Relaxed crystal structures

NaNO2 (Imm2), relaxed in PBE:
{"group": "Imm2", "cell": {"a": 3.66, "b": 5.474, "c": 5.617}, "sites": [["Na", "2a", 0, 0, 0.592], ["N", "2a", 0, 0, 0.1297], ["O", "4d", 0, 0.1945, 0.0076]]}

NaOCN (R3m), relaxed in PBE:
{"group": "R3m", "cell": {"a": 3.694, "c": 15.17}, "sites": [["Na", "3a", 0, 0, 0], ["O", "3a", 0, 0, 0.4251], ["C", "3a", 0, 0, 0.5058], ["N", "3a", 0, 0, 0.5845]]}

Na2(OH)I (Pnma), relaxed in PBE:
{"group": "Pnma", "cell": {"a": 12.555, "b": 6.778, "c": 6.601}, "sites": [["Na", "8d", 0.1101, 0.0001, 0.085], ["O", "4c", 0.984, 0.25, 0.0774], ["H", "4c", 0.9509, 0.25, 0.2112], ["I", "4c", 0.3116, 0.25, 0.9606]]}

Na2(OH)I (I4/mmm), relaxed in PBE:
{"group": "I4/mmm", "cell": {"a": 10.054, "c": 11.982}, "sites": [["Na", "16n", 0, 0.2316, 0.1233], ["O", "8h", 0.1696, 0.1696, 0], ["H", "8h", 0.2379, 0.2379, 0], ["I", "4d", 0, 0.5, 0.25], ["I", "4e", 0, 0, 0.296]]}

Na2(OH)I (C2/m), relaxed in PBE:
{"group": "I2/m", "cell": {"a": 10.149, "b": 9.096, "c": 11.417, "beta": 99.73}, "sites": [["Na", "4i", 0.8651, 0, 0.1859], ["Na", "4i", 0.2863, 0, 0.051], ["Na", "8j", 0.0701, 0.26, 0.1261], ["O", "8j", 0.147, 0.1838, -0.0439], ["H", "8j", 0.2029, 0.2617, -0.0669], ["I", "4i", 0.1686, 0, 0.3087], ["I", "4i", 0.9347, 0.5, 0.2811]]}

Na2(OH)I (Cmcm), relaxed in PBE:
{"group": "Cmcm", "cell": {"a": 12.362, "b": 10.37, "c": 10.019}, "sites": [["Na", "8e", 0.1216, 0, 0], ["Na", "8g", 0.1186, 0.2139, 0.25], ["O", "8f", 0, 0.1557, 0.0786], ["H", "8f", 0, 0.2253, 0.0138], ["I", "8g", 0.2727, 0.9794, 0.25]]}

Na2(OH)I (C2/m), relaxed in PBE:
{"group": "C2/m", "cell": {"a": 10.033, "b": 12.727, "c": 9.462, "beta": 116.98}, "sites": [["Na", "4g", 0, 0.1216, 0], ["Na", "4h", 0, 0.116, 0.5], ["Na", "8j", 0.2614, 0.1178, 0.3759], ["O", "4i", 0.1769, 0, 0.1617], ["O", "4i", 0.1809, 0, 0.51], ["H", "4i", 0.2567, 0, 0.1305], ["H", "4i", 0.2608, 0, 0.6181], ["I", "8j", 1.0034, 0.2861, 0.264]]}

Na2(OH)I (P-1), relaxed in PBE:
{"group": "P-1", "cell": {"a": 8.117, "b": 8.074, "c": 9.487, "alpha": 105.98, "beta": 106.83, "gamma": 103.57}, "sites": [["Na", "2i", 0.121, 0.8777, 0.9963], ["Na", "2i", 0.0976, 0.8675, 0.478], ["Na", "2i", 0.3835, 0.1369, 0.3737], ["Na", "2i", 0.1504, 0.3748, 0.3796], ["O", "2i", 0.1794, 0.1748, 0.1628], ["O", "2i", 0.1884, 0.1733, 0.5103], ["H", "2i", 0.2578, 0.2572, 0.1324], ["H", "2i", 0.2771, 0.2438, 0.6176], ["I", "2i", 0.2873, 0.7093, 0.2576], ["I", "2i", 0.7248, 0.2889, 0.2705]]}

Na2(OH)I (C2/c), relaxed in PBE:
{"group": "C2/c", "cell": {"a": 14.198, "b": 8.192, "c": 9.635, "beta": 115.42}, "sites": [["Na", "8f", 0.112, 0.0438, 0.0292], ["Na", "8f", 0.1158, 0.2782, 0.3059], ["O", "8f", -0.0125, 0.1892, 0.0732], ["H", "8f", -0.0362, 0.2727, -0.0061], ["I", "8f", 0.2754, -0.0158, 0.386]]}
